Relaxed surfaces of O6Al2C11Si11Sc2 (P3m1)

Miller indices refer to the conventional cell with roughly a = 3.1 Å, c = 40.4 Å. A slab's termination, or an adsorbate's site, needn't be the most stable one. Unless it was free, the lattice is the bulk crystal's, which may come from another functional.

A (0001) slab (2 Al, 11 C, 6 O, 2 Sc and 11 Si atoms), relaxed in r2SCAN+rVV10 with the first 24 atoms held:
32
Lattice="3.0993 0 0 -1.5496 2.684 0 0 0 53.0571" pbc="T T F"
C 0 1.789 11.853
Si 0 1.789 13.743
C 1.55 0.895 14.366
Si 1.55 0.895 16.252
C 0 0 16.875
Si 0 0 18.76
C 0 1.789 19.383
Si 0 1.789 21.271
C 1.55 0.895 21.889
Al 1.55 0.895 23.829
O 0 0 24.328
O 1.55 0.895 26.22
Al 0 0 26.719
C 0 0 28.66
Si 0 1.789 29.278
C 0 1.789 31.165
Si 1.55 0.895 31.788
C 1.55 0.895 33.674
Si 0 0 34.297
C 0 0 36.182
Si 0 1.789 36.805
C 0 1.789 38.691
Si 1.55 0.895 39.314
C 1.55 0.895 41.204
O 0 1.789 7.433
Sc 1.55 0.895 8.235
O 0 0 9.597
Si 0 0 11.245
Si 0 0 41.812
O 0 0 43.46
Sc 0 1.789 44.822
O 1.55 0.895 45.624

A (0001) slab (2 Al, 11 C, 6 O, 2 Sc and 11 Si atoms), relaxed in r2SCAN+rVV10 with the first 24 atoms held:
32
Lattice="3.0993 0 0 -1.5496 2.684 0 0 0 53.4412" pbc="T T F"
C 0 1.789 12.395
Si 1.55 0.895 13.018
C 1.55 0.895 14.903
Si 0 0 15.527
C 0 0 17.412
Si 0 1.789 18.035
C 0 1.789 19.921
Si 1.55 0.895 20.544
C 1.55 0.895 22.434
Si 0 0 23.042
O 0 0 24.69
Sc 0 1.789 26.052
O 1.55 0.895 26.837
O 0 1.789 29.113
Sc 1.55 0.895 29.898
O 0 0 31.26
Si 0 0 32.908
C 0 1.789 33.515
Si 0 1.789 35.405
C 1.55 0.895 36.029
Si 1.55 0.895 37.915
C 0 0 38.538
Si 0 0 40.423
C 0 1.789 41.046
O 1.55 0.895 7.393
Al 0 0 7.949
C 0 0 9.89
Si 0 1.789 10.506
Si 0 1.789 42.935
C 1.55 0.895 43.55
Al 1.55 0.895 45.491
O 0 0 46.048

A (0001) slab (4 Al, 22 C, 12 O, 4 Sc and 22 Si atoms), relaxed in r2SCAN+rVV10 with the first 34 atoms held:
64
Lattice="3.0993 0 0 -1.5496 2.684 0 0 0 93.4899" pbc="T T F"
O 1.55 0.895 26.22
Al 0 0 26.719
C 0 0 28.66
Si 0 1.789 29.278
C 0 1.789 31.165
Si 1.55 0.895 31.788
C 1.55 0.895 33.674
Si 0 0 34.297
C 0 0 36.182
Si 0 1.789 36.805
C 0 1.789 38.691
Si 1.55 0.895 39.314
C 1.55 0.895 41.204
Si 0 0 41.812
O 0 0 43.46
Sc 0 1.789 44.822
O 1.55 0.895 45.607
O 0 1.789 47.883
Sc 1.55 0.895 48.668
O 0 0 50.03
Si 0 0 51.678
C 0 1.789 52.285
Si 0 1.789 54.175
C 1.55 0.895 54.799
Si 1.55 0.895 56.685
C 0 0 57.308
Si 0 0 59.193
C 0 1.789 59.816
Si 0 1.789 61.704
C 1.55 0.895 62.321
Al 1.55 0.895 64.262
O 0 0 64.761
O 1.55 0.895 66.653
Al 0 0 67.152
O 0 1.789 7.431
Sc 1.55 0.895 8.234
O 0 0 9.595
Si 0 0 11.243
C 0 1.789 11.851
Si 0 1.789 13.741
C 1.55 0.895 14.364
Si 1.55 0.895 16.25
C 0 0 16.873
Si 0 0 18.759
C 0 1.789 19.381
Si 0 1.789 21.269
C 1.55 0.895 21.887
Al 1.55 0.895 23.827
O 0 0 24.327
C 0 0 69.092
Si 0 1.789 69.71
C 0 1.789 71.598
Si 1.55 0.895 72.22
C 1.55 0.895 74.106
Si 0 0 74.729
C 0 0 76.615
Si 0 1.789 77.238
C 0 1.789 79.123
Si 1.55 0.895 79.747
C 1.55 0.895 81.637
Si 0 0 82.245
O 0 0 83.893
Sc 0 1.789 85.254
O 1.55 0.895 86.056
